Relaxed point defects in AgIn3Sb2Te2 (P-4m2)

Each is one defect in a periodic cell, named by the atoms that it adds and removes. Nearby atoms may have rearranged, and its site needn't be the most stable one. Unless it was free, the lattice is the bulk crystal's, which may come from another functional.

One interstitial Ni atom (Ag6In18NiSb12Te12, charge +3, atomic moments summing to 0.9 μB), loosely relaxed in r2SCAN+rVV10:
49
Lattice="-9.157 4.5785 0 -9.157 -9.157 0 4.5785 0 13.0058" pbc="T T T"
Ag -9.125 -4.603 0.002
Ag -9.179 -0.042 0.033
Ag -9.112 4.525 0.037
Ag -4.585 -0.052 0.09
Ni -8.045 -6.911 0.919
Te -6.788 -4.711 1.52
Te -15.911 -4.513 1.51
Te -11.394 -4.598 1.579
Te -11.461 -0.004 1.588
Te -6.908 -0.017 1.569
Te -2.269 -0.013 1.575
In -11.499 -6.883 3.248
In -11.518 -2.295 3.226
In -7.006 -2.299 3.26
In -2.378 -2.288 3.264
In -7.002 2.282 3.267
In -6.948 -6.897 3.422
Sb -4.658 2.308 4.833
Sb -13.754 -2.313 4.914
Sb -9.26 -2.33 4.912
Sb -4.68 -2.309 4.859
Sb -9.256 2.317 4.916
Sb -9.266 -6.894 4.963
In -13.766 -4.606 6.541
In -4.605 -4.581 6.518
In -9.167 -0.001 6.507
In -4.644 0.017 6.477
In -9.183 -4.596 6.582
In -0.054 -0.012 6.621
Sb -2.306 -4.571 8.135
Sb -11.48 -4.612 8.19
Sb -6.863 -4.602 8.189
Sb -6.892 0.015 8.159
Sb -2.384 -0.002 8.183
Sb 2.279 -0.004 8.208
In -11.349 -2.278 9.746
In -6.945 -6.872 9.844
In -6.838 -2.279 9.757
In -2.339 -2.298 9.797
In -6.922 2.285 9.822
In -2.341 2.279 9.846
Te -9.099 -2.318 11.438
Te -9.203 -6.934 11.529
Te -4.468 -6.916 11.486
Te -4.6 -2.331 11.495
Te -0.059 -2.294 11.473
Te -4.637 2.251 11.511
Ag -9.092 -0.015 12.945
Ag -9.036 -4.591 12.956

One interstitial Ni atom (Ag12In36NiSb24Te24, charge +2), relaxed in r2SCAN+rVV10:
97
Lattice="-9.157 0 13.0058 -13.7356 9.157 0 -13.7356 -9.157 0" pbc="T T T"
Ag -18.404 -0.038 -0.001
Ag -9.052 -0.037 0.02
Te -20.592 -4.6 1.515
Te -16.024 -4.579 1.512
Te -11.444 -4.58 1.508
Te -20.72 -0.025 1.511
Te -16.055 -0.048 1.48
Te -11.4 -0.045 1.498
Te -6.738 -0.017 1.529
Te -16.034 4.483 1.484
Te -11.427 4.478 1.48
Te -20.606 4.563 1.518
Te -25.356 0.004 1.589
Te -2.099 0.013 1.587
Ni -27.467 -1.044 2.705
In -25.188 -2.427 3.144
In -16.012 6.739 3.144
In -16.001 -6.803 3.239
In -20.637 -2.315 3.186
In -16.033 -2.3 3.193
In -11.433 -2.31 3.198
In -6.825 -2.317 3.195
In -16.041 2.208 3.178
In -11.42 2.219 3.19
In -25.197 2.349 3.237
In -20.604 2.269 3.183
In -6.849 2.282 3.196
Sb -18.303 -6.878 4.84
Sb -22.94 -2.315 4.823
Sb -18.334 -2.311 4.817
Sb -13.734 -2.3 4.823
Sb -9.127 -2.313 4.818
Sb -18.316 2.236 4.818
Sb -13.734 2.237 4.786
Sb -22.885 2.267 4.824
Sb -9.138 2.253 4.825
Sb -18.253 6.837 4.829
Sb -13.733 -6.833 4.882
Sb -27.469 -2.225 4.916
In -13.739 4.504 6.439
In -22.899 -4.612 6.462
In -18.306 -4.585 6.483
In -13.747 -4.55 6.52
In -22.913 -0.018 6.465
In -18.315 -0.04 6.48
In -13.723 -0.022 6.474
In -9.134 -0.034 6.468
In -18.282 4.525 6.456
In -22.881 4.555 6.466
In -18.283 9.14 6.464
In -27.474 0.073 6.56
Sb -25.192 -4.584 8.092
Sb -20.607 -4.59 8.101
Sb -25.163 -0.005 8.148
Sb -20.612 -0.041 8.099
Sb -16.011 -0.025 8.11
Sb -11.426 -0.013 8.101
Sb -6.844 -0.032 8.1
Sb -20.576 4.527 8.087
Sb -25.165 4.561 8.112
Sb -16.007 4.55 8.117
Sb -16.035 -4.579 8.155
Sb -29.78 -0.005 8.162
In -20.596 -6.889 9.719
In -11.434 -2.304 9.724
In -20.584 2.245 9.738
In -11.445 2.28 9.723
In -20.574 6.819 9.704
In -29.755 -2.318 9.76
In -25.187 -2.311 9.754
In -20.597 -2.314 9.753
In -16.012 -2.286 9.781
In -29.777 2.286 9.793
In -25.171 2.289 9.771
In -15.99 2.252 9.756
Te -22.888 -6.856 11.389
Te -27.473 -2.317 11.428
Te -22.891 -2.317 11.413
Te -18.306 -2.303 11.434
Te -13.691 -2.33 11.429
Te -27.47 2.243 11.43
Te -22.865 2.227 11.415
Te -18.287 2.217 11.409
Te -13.695 2.242 11.436
Te -32.088 2.257 11.447
Te -22.864 6.741 11.373
Te -18.327 6.802 11.423
Ag -9.147 -0.076 12.738
Ag -18.276 4.501 12.944
Ag -27.468 -4.611 12.954
Ag -22.893 -4.588 12.981
Ag -18.31 -4.595 12.97
Ag -32.17 -0.066 12.952
Ag -13.604 -0.056 12.98
Ag -22.876 -0.043 12.999
Ag -27.494 4.533 12.968
Ag -22.892 4.498 12.986

One interstitial Ni atom (Ag12In36NiSb24Te24), loosely relaxed in r2SCAN+rVV10:
97
Lattice="-9.157 0 13.0058 -13.7356 9.157 0 -13.7356 -9.157 0" pbc="T T T"
Ag -9.127 -4.598 0.001
Ag -4.324 -0.074 0.032
Ag -13.662 -0.023 0
Ag -9.003 -0.034 0.032
Ag -13.661 4.548 0.028
Te -20.533 -4.617 1.546
Te -15.986 -4.608 1.55
Te -11.423 -4.556 1.535
Te -20.565 -0.037 1.545
Te -15.974 -0.049 1.525
Te -11.351 -0.043 1.515
Te -6.693 -0.03 1.538
Te -25.069 0.095 1.5
Te -15.985 4.511 1.526
Te -11.346 4.451 1.497
Te -20.565 4.553 1.537
Te -2.059 -0.067 1.696
Ni -27.126 -0.946 2.518
In -25.143 -2.394 3.114
In -20.609 -2.33 3.22
In -16.027 -2.319 3.222
In -11.448 -2.295 3.22
In -6.884 -2.318 3.216
In -16.009 2.229 3.205
In -11.405 2.214 3.21
In -25.174 2.331 3.219
In -20.581 2.261 3.21
In -6.831 2.251 3.22
In -15.982 -6.853 3.278
In -16.07 6.723 3.27
Sb -22.92 -2.322 4.819
Sb -13.733 -2.283 4.849
Sb -27.493 -2.19 4.803
Sb -9.12 2.245 4.848
Sb -22.872 2.273 4.835
Sb -18.291 2.253 4.846
Sb -13.705 2.271 4.819
Sb -18.29 -6.894 4.874
Sb -18.315 -2.323 4.854
Sb -9.161 -2.314 4.855
Sb -27.43 2.316 4.89
Sb -18.356 6.821 4.88
In -13.662 4.613 6.39
In -22.857 -4.608 6.474
In -18.277 -4.602 6.514
In -13.698 -4.551 6.522
In -27.469 0.028 6.527
In -22.891 -0.025 6.465
In -18.288 -0.032 6.495
In -13.701 0.003 6.492
In -9.114 -0.033 6.505
In -22.848 4.547 6.492
In -18.268 4.526 6.516
In -18.275 9.123 6.504
Sb -25.152 -4.593 8.101
Sb -20.58 -4.606 8.135
Sb -25.158 -0.019 8.132
Sb -20.596 -0.039 8.111
Sb -15.987 -0.023 8.129
Sb -11.411 -0.019 8.133
Sb -6.831 -0.031 8.147
Sb -20.567 4.524 8.139
Sb -25.134 4.558 8.14
Sb -15.933 4.553 8.092
Sb -15.987 -4.58 8.157
Sb -29.748 -0.016 8.172
In -11.422 2.282 9.749
In -20.592 -6.896 9.776
In -29.719 -2.339 9.756
In -25.148 -2.316 9.754
In -20.573 -2.314 9.768
In -15.984 -2.291 9.796
In -11.403 -2.312 9.767
In -20.587 2.235 9.771
In -29.748 2.284 9.785
In -25.153 2.264 9.773
In -15.955 2.271 9.755
In -20.571 6.821 9.755
Te -22.884 -6.897 11.441
Te -27.432 -2.341 11.432
Te -22.865 -2.311 11.432
Te -18.282 -2.31 11.447
Te -27.446 2.233 11.438
Te -18.263 2.205 11.401
Te -22.867 2.261 11.448
Te -22.85 6.801 11.433
Te -18.279 6.76 11.424
Te -13.676 -2.335 11.455
Te -13.676 2.211 11.457
Te -32.039 2.272 11.453
Ag -31.916 -0.086 12.875
Ag -22.76 9.103 12.92
Ag -27.414 -4.638 12.971
Ag -22.866 -4.598 12.987
Ag -27.431 -0.056 12.996
Ag -27.432 4.517 12.995
Ag -18.203 4.468 12.967

One interstitial Ni atom (Ag12In36NiSb24Te24, charge +1, atomic moments summing to 0.8 μB), relaxed in r2SCAN+rVV10:
97
Lattice="-9.157 0 13.0058 -13.7356 9.157 0 -13.7356 -9.157 0" pbc="T T T"
Ag -18.377 -0.047 0.001
Ag -9.057 -0.033 0.014
Te -20.574 -4.603 1.525
Te -15.994 -4.584 1.518
Te -11.437 -4.578 1.523
Te -16.037 -0.051 1.489
Te -20.688 -0.03 1.514
Te -11.396 -0.041 1.501
Te -6.745 -0.021 1.524
Te -16.014 4.489 1.489
Te -11.405 4.491 1.5
Te -20.589 4.556 1.518
Te -25.28 0.004 1.59
Te -2.159 0.003 1.587
Ni -27.455 -0.994 2.677
In -16 -6.813 3.247
In -25.148 -2.412 3.171
In -20.606 -2.317 3.196
In -16.016 -2.306 3.202
In -11.425 -2.301 3.208
In -6.827 -2.318 3.194
In -16.029 2.213 3.179
In -11.414 2.222 3.195
In -25.173 2.346 3.246
In -20.584 2.264 3.184
In -6.845 2.271 3.198
In -16.023 6.742 3.166
Sb -18.301 -6.88 4.845
Sb -22.897 -2.317 4.833
Sb -18.311 -2.318 4.826
Sb -13.722 -2.299 4.831
Sb -9.121 -2.315 4.823
Sb -18.301 2.241 4.823
Sb -13.726 2.236 4.794
Sb -9.132 2.25 4.829
Sb -22.863 2.269 4.831
Sb -18.27 6.833 4.834
Sb -13.721 -6.843 4.874
Sb -27.457 -2.235 4.896
In -13.719 4.504 6.445
In -22.874 -4.615 6.465
In -18.296 -4.592 6.491
In -13.731 -4.557 6.515
In -22.892 -0.017 6.474
In -18.297 -0.04 6.481
In -13.71 -0.021 6.483
In -9.123 -0.037 6.476
In -27.458 0.058 6.548
In -18.28 4.529 6.464
In -22.867 4.556 6.471
In -18.274 9.136 6.467
Sb -25.168 -4.589 8.092
Sb -20.593 -4.598 8.114
Sb -16.02 -4.584 8.148
Sb -25.152 -0.006 8.142
Sb -20.592 -0.036 8.105
Sb -16.001 -0.023 8.116
Sb -11.413 -0.014 8.111
Sb -6.831 -0.031 8.106
Sb -20.571 4.53 8.098
Sb -25.153 4.563 8.113
Sb -15.994 4.553 8.108
Sb -29.762 -0.006 8.152
In -20.584 -6.895 9.736
In -11.419 -2.307 9.737
In -20.572 2.249 9.745
In -11.422 2.282 9.733
In -20.567 6.824 9.716
In -29.739 -2.318 9.753
In -25.173 -2.314 9.75
In -20.585 -2.313 9.756
In -16.007 -2.292 9.778
In -29.762 2.283 9.784
In -25.155 2.288 9.767
In -15.985 2.262 9.752
Te -22.872 -6.884 11.41
Te -27.459 -2.325 11.424
Te -22.881 -2.317 11.414
Te -18.299 -2.308 11.436
Te -13.69 -2.348 11.426
Te -27.455 2.228 11.422
Te -22.856 2.237 11.419
Te -18.277 2.227 11.413
Te -32.062 2.26 11.447
Te -13.688 2.261 11.428
Te -22.853 6.753 11.387
Te -18.306 6.797 11.417
Ag -22.88 9.068 12.807
Ag -32.126 -0.069 12.935
Ag -13.635 -0.053 12.933
Ag -27.44 -4.608 12.977
Ag -22.869 -4.597 12.967
Ag -18.305 -4.598 12.983
Ag -22.869 -0.037 12.997
Ag -27.472 4.51 12.97
Ag -22.859 4.505 13.001
Ag -18.255 4.506 12.959
